Relaxed structures from a DFT study of the aqueous cleavage of the Si-N bond of Si(OH)3-NH2 (a cluster model of silicon nitride) by OH⁻; 3 further explicit waters

They can include metastable forms and fragments. Learned potentials proposed many of the starting structures.

The reactants' complex (12 H, 1 N, 7 O and 1 Si atoms, charge -1, singlet), relaxed in B3LYP-D4 in a continuum of water:
21
pbc="F F F"
O 0.375 -0.139 -2.063
Si 0.896 -1.029 -0.759
O -0.25 -1.389 0.283
O 1.614 -2.37 -1.449
N 2.162 -0.092 -0.019
O -2.614 -0.308 -0.12
O 0.655 2.057 1.069
O -0.457 -0.054 2.549
O -1.204 1.928 -1.021
H -1.729 -0.781 -0.002
H 2.915 0.214 -0.636
H 1.012 -3.036 -1.813
H -0.59 2.081 -0.263
H 2.583 -0.491 0.822
H -3.05 -0.758 -0.858
H 1.277 1.403 0.649
H 0.184 1.488 1.718
H -1.407 -0.013 2.731
H -0.377 -0.591 1.698
H -1.825 1.236 -0.693
H -0.171 0.644 -1.821

The products' complex (12 H, 1 N, 7 O and 1 Si atoms, charge -1, singlet), relaxed in B3LYP-D4 in a continuum of water:
21
pbc="F F F"
O -2.339 -0.556 1.495
Si -0.762 -0.651 0.947
O -0.256 -2.165 1.393
O 0.057 0.418 1.897
N 0.009 2.97 0.951
O -0.635 -0.377 -0.616
O -1.332 1.897 -1.724
O 2.012 -3.009 0.057
O 1.309 -1.378 -1.993
H -2.992 -1.052 0.981
H 0.575 -2.486 0.967
H 0.054 1.378 1.58
H -0.553 3.639 1.481
H -0.425 2.872 0.027
H -1.058 1.022 -1.299
H 0.926 3.401 0.811
H -0.703 2.027 -2.449
H 2.828 -2.661 0.447
H 1.85 -2.447 -0.747
H 0.913 -1.864 -2.731
H 0.523 -0.981 -1.476

An intermediate (12 H, 1 N, 7 O and 1 Si atoms, charge -1, singlet), relaxed in B3LYP-D4 in a continuum of water:
21
pbc="F F F"
O 2.016 -0.148 0.065
Si 0.553 -0.235 1.096
O 1.539 -0.593 2.439
O -0.945 -0.375 2.029
N 0.119 1.427 0.708
O 0.034 -1.541 0.113
O -1.231 1.326 -1.758
O -2.261 -1.273 -1.306
O 1.408 0.514 -2.524
H 2.71 0.416 0.432
H 1.016 -0.662 3.25
H -1.202 -1.292 2.193
H -0.53 1.892 1.34
H 0.875 2.062 0.461
H 0.479 0.809 -2.412
H -0.794 1.399 -0.862
H -1.704 0.467 -1.704
H -1.46 -1.413 -0.737
H -3.008 -1.265 -0.689
H 0.703 -1.801 -0.536
H 1.682 0.283 -1.6

An intermediate (12 H, 1 N, 7 O and 1 Si atoms, charge -1, singlet), relaxed in B3LYP-D4 in a continuum of water:
21
pbc="F F F"
O -1.054 -0.739 1.14
Si 0.056 0.516 1.074
O 1.055 0.822 2.403
O 1.31 -0.289 0.225
N -1.312 1.501 2.215
O -0.669 -2.836 -0.638
O 0.627 -1.264 -2.229
O 0.719 1.29 -2.601
O -0.254 1.736 -0.035
H -0.843 -1.518 0.572
H 1.943 0.462 2.264
H 1.087 -0.656 -0.67
H -2.216 1.565 1.74
H -1.017 2.457 2.429
H -0.046 -3.506 -0.32
H -0.137 -2.271 -1.308
H 0.676 0.268 -2.528
H 1.355 -1.712 -2.682
H 0.034 1.532 -3.241
H 0.16 1.61 -0.92
H -1.476 1.033 3.11

An intermediate (12 H, 1 N, 7 O and 1 Si atoms, charge -1, singlet), relaxed in B3LYP-D4 in a continuum of water:
21
pbc="F F F"
O 0.491 0.273 0.213
Si -1.025 0.296 -0.367
O -2.316 -0.253 0.587
O -1.404 1.991 -0.096
N -0.833 -1.72 -0.796
O 2.427 -0.669 -1.293
O -1.323 0.396 -2.033
O 1.089 -1.503 2.056
O 1.335 2.504 1.213
H 1.677 -0.316 -0.717
H -2.753 0.488 1.03
H -0.674 2.46 0.336
H 2.793 -1.411 -0.79
H -0.62 -2.251 0.051
H -1.671 -2.133 -1.212
H -0.06 -1.879 -1.446
H -1.493 1.312 -2.296
H 0.554 -1.285 2.832
H 0.834 -0.814 1.365
H 1.052 1.612 0.811
H 1.919 2.904 0.553
